Relaxed crystal structures

AgTe (Fm-3m), relaxed in r2SCAN+rVV10:
{"group": "Fm-3m", "cell": {"a": 5.787}, "sites": [["Ag", "4a", 0, 0, 0], ["Te", "4b", 0.5, 0.5, 0.5]]}

CuTe (Fm-3m), relaxed in r2SCAN+rVV10:
{"group": "Fm-3m", "cell": {"a": 5.433}, "sites": [["Cu", "4a", 0, 0, 0], ["Te", "4b", 0.5, 0.5, 0.5]]}

PoTe (P2), relaxed in r2SCAN+rVV10:
{"group": "P2", "cell": {"a": 7.777, "b": 4.52, "c": 6.086, "beta": 89.76}, "sites": [["Po", "1a", 0, 0.295, 0], ["Po", "2e", 0.1471, 0.8627, 0.3351], ["Te", "1c", 0.5, 0.742, 0], ["Te", "2e", 0.6351, 0.3494, 0.3305]]}
